Relaxed surfaces of SrV4O8 (C2/m)

Miller indices refer to the conventional cell with roughly a = 10.5 Å, b = 5.9 Å, c = 7.8 Å, beta = 129.7°. A slab's termination, or an adsorbate's site, needn't be the most stable one. Unless it was free, the lattice is the bulk crystal's, which may come from another functional.

A (001) slab with H added as an adsorbate (1 H, 32 O, 4 Sr and 16 V atoms, net moment 25 μB), relaxed in r2SCAN+U with the first 17 atoms held:
53
Lattice="5.832 0 0 -0.2069 10.218 0 0 0 27.2832" pbc="T T F"
Sr 5.619 10.171 6.852
O 4.244 4.241 8.312
O 5.644 6.91 8.338
O 2.95 1.593 8.403
O 5.79 1.625 8.404
O 1.416 4.254 8.414
O 2.705 6.837 8.357
O 1.218 9.399 8.461
O 4.288 9.413 8.55
V 4.244 2.578 9.211
V 1.193 7.588 9.218
V 2.796 5.154 9.308
V 1.406 2.579 9.396
V 5.688 5.079 9.359
V 4.141 7.653 9.505
V 2.721 10.174 9.567
V -0.197 10.213 9.826
O 5.631 3.348 10.349
O 2.885 3.416 10.369
O 4.18 5.88 10.375
O 1.329 5.996 10.359
O 1.372 0.892 10.52
O 2.621 8.438 10.456
O -0.143 8.459 10.548
O 4.339 0.897 10.573
Sr 4.253 2.735 12.366
Sr 1.31 7.471 12.413
O 5.7 1.736 14.238
O 1.203 9.264 14.214
O 4.166 9.359 14.209
O 2.93 1.758 14.296
O 1.266 4.257 14.285
O 4.216 4.231 14.391
O 2.67 6.817 14.461
O 5.692 6.872 14.452
V 5.541 10.206 14.943
V 2.832 0.037 15.187
V 1.397 2.537 15.258
V 5.701 5.049 15.349
V 4.181 7.69 15.349
V 2.624 5.041 15.362
V 4.314 2.636 15.543
V 1.28 7.653 15.6
O 1.296 0.793 16.222
O 4.304 0.812 16.311
O 5.726 3.263 16.448
O 2.793 3.388 16.4
O 4.167 5.927 16.45
O 2.637 8.588 16.379
O 5.589 8.651 16.404
O 1.195 5.992 16.454
H 4.132 5.85 17.404
Sr 5.761 0.201 17.913

A (001) slab with H added as an adsorbate (1 H, 32 O, 4 Sr and 16 V atoms, net moment 25 μB), relaxed in r2SCAN+U with the first 17 atoms held:
53
Lattice="5.832 0 0 -0.2069 10.218 0 0 0 27.2832" pbc="T T F"
Sr 5.619 10.171 6.852
O 4.244 4.241 8.312
O 5.644 6.91 8.338
O 2.95 1.593 8.403
O 5.79 1.625 8.404
O 1.416 4.254 8.414
O 2.705 6.837 8.357
O 1.218 9.399 8.461
O 4.288 9.413 8.55
V 4.244 2.578 9.211
V 1.193 7.588 9.218
V 2.796 5.154 9.308
V 1.406 2.579 9.396
V 5.688 5.079 9.359
V 4.141 7.653 9.505
V 2.721 10.174 9.567
V -0.197 10.213 9.826
O 5.626 3.344 10.355
O 2.885 3.412 10.373
O 4.18 5.88 10.371
O 1.33 5.997 10.357
O 1.372 0.891 10.522
O 2.623 8.44 10.45
O -0.144 8.461 10.544
O 4.338 0.893 10.579
Sr 4.23 2.684 12.39
Sr 1.325 7.491 12.397
O 1.226 9.288 14.241
O 2.846 1.684 14.33
O 5.705 1.751 14.316
O 4.184 9.326 14.302
O 1.396 4.293 14.364
O 2.683 6.747 14.37
O -0.081 6.861 14.365
O 4.289 4.132 14.454
V 5.566 10.19 15.009
V 1.425 2.522 15.29
V -0.099 5.157 15.333
V 2.616 10.192 15.292
V 2.778 4.986 15.421
V 4.133 7.585 15.353
V 1.32 7.578 15.548
V 4.231 2.497 15.589
O 1.234 0.735 16.31
O 4.161 5.922 16.331
O 4.316 0.74 16.412
O 1.324 5.912 16.444
O 2.616 8.537 16.41
O 5.592 8.489 16.362
O 2.767 3.334 16.488
O -0.02 3.4 16.537
H 0.238 3.691 17.413
Sr 5.543 10.049 17.961

A (001) slab with H added as an adsorbate (1 H, 32 O, 4 Sr and 16 V atoms, net moment 25 μB), relaxed in r2SCAN+U with the first 17 atoms held:
53
Lattice="5.832 0 0 -0.2069 10.218 0 0 0 27.2832" pbc="T T F"
Sr 5.619 10.171 6.852
O 4.244 4.241 8.312
O 5.644 6.91 8.338
O 2.95 1.593 8.403
O 5.79 1.625 8.404
O 1.416 4.254 8.414
O 2.705 6.837 8.357
O 1.218 9.399 8.461
O 4.288 9.413 8.55
V 4.244 2.578 9.211
V 1.193 7.588 9.218
V 2.796 5.154 9.308
V 1.406 2.579 9.396
V 5.688 5.079 9.359
V 4.141 7.653 9.505
V 2.721 10.174 9.567
V -0.197 10.213 9.826
O 5.626 3.344 10.352
O 2.886 3.413 10.373
O 4.18 5.88 10.372
O 1.329 5.997 10.359
O 1.372 0.891 10.521
O 2.622 8.44 10.452
O -0.143 8.461 10.547
O 4.338 0.892 10.575
Sr 4.246 2.691 12.384
Sr 1.319 7.488 12.4
O 0.001 1.675 14.191
O 2.762 6.758 14.323
O 1.389 9.257 14.277
O 4.325 9.281 14.32
O 3.007 1.72 14.43
O 4.378 4.182 14.414
O 1.517 4.256 14.404
O 0.009 6.836 14.444
V -0.101 10.143 15.023
V 1.395 2.449 15.285
V 2.866 5.106 15.282
V 2.806 10.191 15.302
V 4.282 7.551 15.395
V 4.501 2.525 15.518
V -0.009 5.089 15.481
V 1.46 7.603 15.58
O 1.412 0.704 16.322
O 4.52 0.74 16.378
O 1.5 5.942 16.445
O 4.254 5.878 16.382
O -0.07 8.483 16.415
O 2.809 8.509 16.429
O 0.099 3.322 16.472
O 2.89 3.379 16.477
H 2.713 3.606 17.391
Sr -0.151 10.103 17.978

A (001) slab with H added as an adsorbate (1 H, 32 O, 4 Sr and 16 V atoms, net moment 25 μB), relaxed in r2SCAN+U with the first 17 atoms held:
53
Lattice="5.832 0 0 -0.2069 10.218 0 0 0 27.2832" pbc="T T F"
Sr 5.619 10.171 6.852
O 4.244 4.241 8.312
O 5.644 6.91 8.338
O 2.95 1.593 8.403
O 5.79 1.625 8.404
O 1.416 4.254 8.414
O 2.705 6.837 8.357
O 1.218 9.399 8.461
O 4.288 9.413 8.55
V 4.244 2.578 9.211
V 1.193 7.588 9.218
V 2.796 5.154 9.308
V 1.406 2.579 9.396
V 5.688 5.079 9.359
V 4.141 7.653 9.505
V 2.721 10.174 9.567
V -0.197 10.213 9.826
O 5.627 3.346 10.353
O 2.884 3.415 10.372
O 4.18 5.879 10.373
O 1.329 5.996 10.36
O 1.373 0.892 10.521
O 2.621 8.439 10.453
O -0.143 8.461 10.547
O 4.338 0.898 10.575
Sr 4.224 2.723 12.372
Sr 1.326 7.478 12.416
O 0.064 1.727 14.146
O 1.422 9.183 14.289
O 4.274 9.205 14.309
O 3.044 1.72 14.391
O 1.566 4.182 14.445
O 4.4 4.168 14.438
O 2.756 6.715 14.36
O 0.008 6.789 14.464
V -0.071 10.098 15.029
V 1.398 2.411 15.185
V 2.857 10.143 15.29
V 2.916 5.106 15.387
V 4.276 7.541 15.378
V 4.531 2.496 15.504
V 0.03 5.056 15.468
V 1.48 7.613 15.606
O 1.511 0.776 16.29
O 4.577 0.728 16.363
O 0.131 3.273 16.442
O 4.276 5.844 16.419
O -0.064 8.484 16.419
O 2.919 3.313 16.472
O 1.495 5.918 16.462
O 2.821 8.473 16.485
H 2.709 3.435 17.398
Sr -0.042 10.133 17.957

A (001) slab with H added as an adsorbate (1 H, 32 O, 4 Sr and 16 V atoms, net moment 25 μB), relaxed in r2SCAN+U with the first 17 atoms held:
53
Lattice="5.832 0 0 -0.2069 10.218 0 0 0 27.2832" pbc="T T F"
Sr 5.619 10.171 6.852
O 4.244 4.241 8.312
O 5.644 6.91 8.338
O 2.95 1.593 8.403
O 5.79 1.625 8.404
O 1.416 4.254 8.414
O 2.705 6.837 8.357
O 1.218 9.399 8.461
O 4.288 9.413 8.55
V 4.244 2.578 9.211
V 1.193 7.588 9.218
V 2.796 5.154 9.308
V 1.406 2.579 9.396
V 5.688 5.079 9.359
V 4.141 7.653 9.505
V 2.721 10.174 9.567
V -0.197 10.213 9.826
O 5.627 3.345 10.353
O 2.884 3.415 10.37
O 4.18 5.879 10.374
O 1.329 5.995 10.358
O 1.373 0.892 10.521
O 2.623 8.439 10.451
O -0.14 8.46 10.547
O 4.338 0.896 10.575
Sr 4.226 2.716 12.369
Sr 1.335 7.474 12.414
O -0.022 1.717 14.17
O 1.331 9.209 14.273
O 4.109 9.249 14.274
O 2.946 1.814 14.424
O 1.537 4.228 14.397
O 4.358 4.173 14.425
O 0.003 6.8 14.442
O 2.756 6.766 14.39
V 5.616 10.11 14.959
V 1.377 2.497 15.243
V 2.707 10.187 15.297
V 0.003 5.077 15.393
V 2.886 5.139 15.397
V 4.245 7.619 15.381
V 4.508 2.518 15.491
V 1.433 7.644 15.593
O 1.367 0.783 16.261
O 4.443 0.753 16.345
O 1.444 5.922 16.44
O 4.25 5.873 16.365
O -0.164 8.495 16.4
O 0.111 3.291 16.454
O 2.897 3.367 16.491
O 2.706 8.526 16.513
H 2.697 3.5 17.42
Sr -0.159 10.152 17.932

A (001) slab with H added as an adsorbate (1 H, 32 O, 4 Sr and 16 V atoms, net moment 25 μB), relaxed in r2SCAN+U with the first 17 atoms held:
53
Lattice="5.832 0 0 -0.2069 10.218 0 0 0 27.2832" pbc="T T F"
Sr 5.619 10.171 6.852
O 4.244 4.241 8.312
O 5.644 6.91 8.338
O 2.95 1.593 8.403
O 5.79 1.625 8.404
O 1.416 4.254 8.414
O 2.705 6.837 8.357
O 1.218 9.399 8.461
O 4.288 9.413 8.55
V 4.244 2.578 9.211
V 1.193 7.588 9.218
V 2.796 5.154 9.308
V 1.406 2.579 9.396
V 5.688 5.079 9.359
V 4.141 7.653 9.505
V 2.721 10.174 9.567
V -0.197 10.213 9.826
O 5.629 3.348 10.351
O 2.885 3.416 10.369
O 4.18 5.88 10.375
O 1.329 5.995 10.358
O 1.372 0.892 10.52
O 2.622 8.438 10.453
O -0.141 8.459 10.546
O 4.339 0.898 10.573
Sr 4.236 2.723 12.374
Sr 1.332 7.469 12.402
O 4.112 9.248 14.085
O 5.638 1.702 14.248
O 1.209 9.222 14.233
O 2.923 1.684 14.298
O 1.233 4.176 14.314
O 4.183 4.19 14.438
O -0.13 6.818 14.412
O 2.637 6.726 14.451
V 5.446 10.133 14.923
V 2.645 10.203 15.129
V 1.35 2.475 15.272
V 5.711 5.019 15.347
V 4.162 7.633 15.272
V 2.624 4.983 15.426
V 4.305 2.572 15.557
V 1.265 7.606 15.574
O 1.296 0.721 16.167
O 4.314 0.709 16.284
O 2.619 8.527 16.342
O 2.739 3.27 16.406
O 4.178 5.916 16.45
O 5.54 8.588 16.356
O 5.66 3.221 16.493
O 1.215 5.916 16.479
H 4.265 5.935 17.402
Sr 0.005 0.127 17.885

A (001) slab with H added as an adsorbate (1 H, 32 O, 4 Sr and 16 V atoms, net moment 25 μB), relaxed in r2SCAN+U with the first 17 atoms held:
53
Lattice="5.832 0 0 -0.2069 10.218 0 0 0 27.2832" pbc="T T F"
Sr 5.619 10.171 6.852
O 4.244 4.241 8.312
O 5.644 6.91 8.338
O 2.95 1.593 8.403
O 5.79 1.625 8.404
O 1.416 4.254 8.414
O 2.705 6.837 8.357
O 1.218 9.399 8.461
O 4.288 9.413 8.55
V 4.244 2.578 9.211
V 1.193 7.588 9.218
V 2.796 5.154 9.308
V 1.406 2.579 9.396
V 5.688 5.079 9.359
V 4.141 7.653 9.505
V 2.721 10.174 9.567
V -0.197 10.213 9.826
O 5.63 3.348 10.351
O 2.886 3.416 10.37
O 4.18 5.879 10.375
O 1.329 5.994 10.358
O 1.373 0.892 10.519
O 2.62 8.437 10.453
O -0.143 8.459 10.545
O 4.339 0.902 10.573
Sr 4.253 2.738 12.371
Sr 1.315 7.461 12.406
O 4.16 9.262 14.092
O 5.655 1.69 14.231
O 1.226 9.233 14.227
O 2.959 1.709 14.309
O 1.281 4.175 14.278
O 2.678 6.721 14.422
O 5.688 6.739 14.433
O 4.192 4.254 14.475
V 5.476 10.118 14.926
V 1.342 2.464 15.239
V 2.667 10.162 15.19
V 4.164 7.636 15.316
V 2.597 5.011 15.389
V -0.076 5.06 15.379
V 4.26 2.556 15.523
V 1.284 7.629 15.573
O 1.317 0.745 16.185
O 4.363 0.746 16.291
O 2.721 3.303 16.371
O 5.653 3.279 16.39
O 2.757 8.57 16.371
O 5.577 8.607 16.354
O 1.279 5.833 16.507
O 4.164 5.898 16.461
H 4.14 5.874 17.418
Sr 0.014 0.094 17.894

A (001) slab with H added as an adsorbate (1 H, 32 O, 4 Sr and 16 V atoms, net moment 25 μB), relaxed in r2SCAN+U with the first 17 atoms held:
53
Lattice="5.832 0 0 -0.2069 10.218 0 0 0 27.2832" pbc="T T F"
Sr 5.619 10.171 6.852
O 4.244 4.241 8.312
O 5.644 6.91 8.338
O 2.95 1.593 8.403
O 5.79 1.625 8.404
O 1.416 4.254 8.414
O 2.705 6.837 8.357
O 1.218 9.399 8.461
O 4.288 9.413 8.55
V 4.244 2.578 9.211
V 1.193 7.588 9.218
V 2.796 5.154 9.308
V 1.406 2.579 9.396
V 5.688 5.079 9.359
V 4.141 7.653 9.505
V 2.721 10.174 9.567
V -0.197 10.213 9.826
O 5.626 3.345 10.355
O 2.885 3.414 10.372
O 4.18 5.879 10.372
O 1.33 5.995 10.357
O 2.622 8.44 10.45
O 1.373 0.892 10.521
O -0.142 8.46 10.545
O 4.338 0.897 10.577
Sr 4.226 2.71 12.376
Sr 1.335 7.474 12.402
O 4.211 9.334 14.145
O -0.02 1.684 14.217
O 1.3 9.284 14.246
O 2.82 6.767 14.318
O 4.386 4.166 14.423
O -0.031 6.784 14.403
O 2.969 1.805 14.454
O 1.538 4.212 14.454
V 5.555 10.092 14.953
V 1.409 2.486 15.309
V 4.249 7.581 15.303
V 2.703 10.202 15.294
V 0.027 5.057 15.43
V 2.93 5.173 15.407
V 4.55 2.549 15.508
V 1.391 7.644 15.538
O 1.349 0.763 16.299
O 4.472 0.764 16.312
O 5.638 8.583 16.322
O 1.465 5.941 16.431
O 4.313 5.874 16.39
O 2.849 8.568 16.369
O 0.094 3.285 16.517
O 2.928 3.375 16.509
H 2.773 3.518 17.444
Sr -0.201 10.148 17.937

A (001) slab (32 O, 4 Sr and 16 V atoms, net moment 24 μB), relaxed in r2SCAN+U with the first 17 atoms held:
52
Lattice="5.832 0 0 -0.2069 10.218 0 0 0 27.2832" pbc="T T F"
Sr 5.619 10.171 6.852
O 4.244 4.241 8.312
O 5.644 6.91 8.338
O 2.95 1.593 8.403
O 5.79 1.625 8.404
O 1.416 4.254 8.414
O 2.705 6.837 8.357
O 1.218 9.399 8.461
O 4.288 9.413 8.55
V 4.244 2.578 9.211
V 1.193 7.588 9.218
V 2.796 5.154 9.308
V 1.406 2.579 9.396
V 5.688 5.079 9.359
V 4.141 7.653 9.505
V 2.721 10.174 9.567
V -0.197 10.213 9.826
O 5.629 3.346 10.352
O 2.884 3.415 10.37
O 4.18 5.88 10.373
O 1.329 5.994 10.358
O 1.373 0.892 10.521
O 2.621 8.438 10.453
O -0.143 8.459 10.546
O 4.338 0.896 10.575
Sr 4.235 2.714 12.375
Sr 1.324 7.47 12.407
O 4.185 9.245 14.159
O 1.234 9.262 14.218
O 2.96 1.705 14.318
O 5.697 1.711 14.252
O 4.232 4.183 14.432
O 1.374 4.277 14.438
O 2.65 6.725 14.413
O -0.09 6.829 14.426
V 5.505 10.136 14.946
V 2.671 10.206 15.167
V 1.385 2.498 15.285
V 5.693 5.09 15.441
V 4.166 7.592 15.355
V 2.752 5.044 15.49
V 4.355 2.579 15.554
V 1.308 7.601 15.564
O 1.323 0.747 16.206
O 4.371 0.736 16.297
O 2.649 8.554 16.34
O 2.811 3.307 16.394
O 4.145 5.903 16.383
O 5.609 8.579 16.361
O 5.701 3.261 16.474
O 1.31 5.949 16.483
Sr 0.018 0.06 17.918
